Relaxed structures from a DFT study of the reaction AsH3(g) → AsH2* + H* (dissociative adsorption; AsH2 goes to the Si atom and H to the P atom) at the two atoms of one dimer (bare Si and bare P) on clean Si(001)-2×1

They can include metastable forms and reference structures, such as a clean host or a free molecule. Learned potentials proposed many of the starting structures, and made any amorphous part.

A slab (AsH35PSi111, net moment 1 μB), relaxed in r2SCAN+rVV10 with the first 64 atoms held:
148
Lattice="15.3748 0 0 0 15.3748 0 0 0 25" pbc="T T F"
H 1.922 0.789 6
H 5.766 0.789 6
H 9.609 0.789 6
H 13.453 0.789 6
H 1.922 3.055 6
H 5.766 3.055 6
H 9.609 3.055 6
H 13.453 3.055 6
H 1.922 4.633 6
H 5.766 4.633 6
H 9.609 4.633 6
H 13.453 4.633 6
H 1.922 6.899 6
H 5.766 6.899 6
H 9.609 6.899 6
H 13.453 6.899 6
H 1.922 8.476 6
H 5.766 8.476 6
H 9.609 8.476 6
H 13.453 8.476 6
H 1.922 10.742 6
H 5.766 10.742 6
H 9.609 10.742 6
H 13.453 10.742 6
H 1.922 12.32 6
H 5.766 12.32 6
H 9.609 12.32 6
H 13.453 12.32 6
H 1.922 14.586 6
H 5.766 14.586 6
H 9.609 14.586 6
H 13.453 14.586 6
Si 1.922 1.922 6.968
Si 5.766 1.922 6.968
Si 9.609 1.922 6.968
Si 13.453 1.922 6.968
Si 1.922 5.766 6.968
Si 5.766 5.766 6.968
Si 9.609 5.766 6.968
Si 13.453 5.766 6.968
Si 1.922 9.609 6.968
Si 5.766 9.609 6.968
Si 9.609 9.609 6.968
Si 13.453 9.609 6.968
Si 1.922 13.453 6.968
Si 5.766 13.453 6.968
Si 9.609 13.453 6.968
Si 13.453 13.453 6.968
Si 0 1.922 8.327
Si 3.844 1.922 8.327
Si 7.687 1.922 8.327
Si 11.531 1.922 8.327
Si 0 5.766 8.327
Si 3.844 5.766 8.327
Si 7.687 5.766 8.327
Si 11.531 5.766 8.327
Si 0 9.609 8.327
Si 3.844 9.609 8.327
Si 7.687 9.609 8.327
Si 11.531 9.609 8.327
Si 0 13.453 8.327
Si 3.844 13.453 8.327
Si 7.687 13.453 8.327
Si 11.531 13.453 8.327
Si 3.864 0 9.693
Si 7.636 0 9.694
Si 11.546 0 9.692
Si 15.316 0 9.685
Si 3.896 3.842 9.682
Si 7.665 3.841 9.682
Si 11.587 3.844 9.686
Si 15.349 3.846 9.689
Si 3.855 7.687 9.682
Si 7.626 7.688 9.668
Si 11.57 7.687 9.668
Si 15.326 7.687 9.677
Si 3.895 11.532 9.682
Si 7.665 11.534 9.682
Si 11.588 11.531 9.686
Si 15.35 11.528 9.689
Si 1.943 3.842 10.946
Si 9.627 3.823 10.945
Si 9.594 7.688 10.896
Si 1.943 11.533 10.948
Si 9.627 11.551 10.943
Si 1.895 -0.001 10.952
Si 9.587 0.001 10.972
Si 1.897 7.688 10.952
Si 13.428 0.001 11.143
Si 5.788 3.829 11.134
Si 5.742 7.688 11.123
Si 13.444 7.688 11.128
Si 5.787 11.546 11.134
Si 5.746 0 11.152
Si 13.47 3.849 11.153
Si 13.47 11.525 11.153
Si 9.641 5.773 12.203
Si 9.641 9.603 12.203
Si 1.924 1.923 12.275
Si 9.622 1.923 12.304
Si 1.917 5.763 12.271
Si 1.916 9.612 12.272
Si 1.921 13.451 12.276
Si 9.623 13.451 12.302
Si 5.732 5.766 12.519
Si 5.731 9.609 12.52
Si 5.77 1.923 12.565
Si 13.461 1.923 12.553
Si 13.45 5.786 12.553
Si 13.45 9.59 12.554
Si 5.769 13.452 12.565
Si 13.46 13.453 12.552
Si 7.8 5.733 13.699
Si 7.8 9.643 13.7
Si 0.11 1.815 13.806
Si 7.799 1.808 13.826
Si 3.737 2.028 13.806
Si 11.447 2.034 13.818
Si 3.729 5.651 13.807
Si 11.38 5.769 13.755
Si 0.105 5.869 13.806
Si 0.104 9.504 13.807
Si 11.38 9.608 13.755
Si 3.727 9.724 13.807
Si 3.735 13.347 13.806
Si 11.446 13.34 13.817
Si 0.107 13.558 13.809
Si 7.799 13.565 13.825
Si 2.856 0 14.534
Si 0.983 3.841 14.54
Si 2.859 7.688 14.524
Si 0.979 11.532 14.543
Si 10.589 0 14.579
Si 8.744 3.795 14.56
Si 8.753 11.581 14.555
Si 8.691 7.688 14.655
P 10.944 7.689 15.003
Si 10.965 3.92 15.216
Si 10.971 11.457 15.22
Si 0.636 0 15.264
Si 8.356 -0.001 15.262
Si 3.211 3.839 15.27
Si 0.643 7.686 15.254
Si 3.208 11.537 15.27
As 8 7.68 16.985
H 6.526 7.679 17.265
H 8.456 6.516 17.809
H 8.457 8.835 17.823
